Relaxed point defects in Zr6AlN (R-3)

Each is one defect in a periodic cell, named by the atoms that it adds and removes. Nearby atoms may have rearranged, and its site needn't be the most stable one. Unless it was free, the lattice is the bulk crystal's, which may come from another functional.

One interstitial He atom (Al6HeN6Zr36, net moment 2.4 μB), relaxed in r2SCAN with the lattice free:
49
Lattice="0.0186 9.8132 2.5458 -8.499 4.9035 -2.595 -4.2337 2.4222 10.2715" pbc="T T T"
Al -8.481 4.894 -2.57
Zr -2.448 1.863 -0.074
Zr -4.655 4.257 -0.082
Zr -6.662 9.213 -0.106
Zr -7.133 6.14 -0.021
Al -4.257 7.299 -0.017
N -4.256 12.243 1.239
Zr -1.371 3.59 2.478
Zr -6.702 4.339 2.474
Zr -8.902 6.717 2.474
Zr -0.393 6.663 2.549
Al -8.487 9.769 2.51
Zr -5.643 10.962 2.467
Zr -3.821 5.48 2.588
Zr -6.023 7.872 2.554
Zr -2.856 8.595 2.553
Zr -8.084 12.842 2.58
N -4.23 7.33 3.808
N -8.485 14.69 3.789
Zr -10.893 6.785 5.037
Zr -4.632 9.17 5.036
Zr -9.872 13.427 5.029
Zr -2.855 3.695 5.134
Zr -5.607 6.062 5.056
Zr -2.452 6.779 5.062
Zr -8.057 7.939 5.113
Zr -10.26 10.342 5.098
Zr -1.777 10.34 5.141
Zr -7.065 11.059 5.15
Al -4.222 12.244 5.08
N -8.474 9.783 6.345
N -4.232 2.446 6.402
Zr -6.673 9.166 7.549
Zr -8.958 11.643 7.51
Zr -4.618 4.28 7.637
Zr -9.806 8.509 7.634
Zr -5.957 12.825 7.618
Al -8.454 14.675 7.641
Zr -7.101 6.134 7.708
Al -4.233 7.324 7.666
Zr -12.298 10.387 7.684
Zr -3.833 10.402 7.709
Zr -11.368 13.502 7.694
N -12.717 12.192 8.938
He -6.792 11.709 9.182
Zr -6.011 7.88 10.267
Zr -8.067 12.913 10.282
Zr -10.291 15.238 10.251
Zr -5.302 10.913 10.379
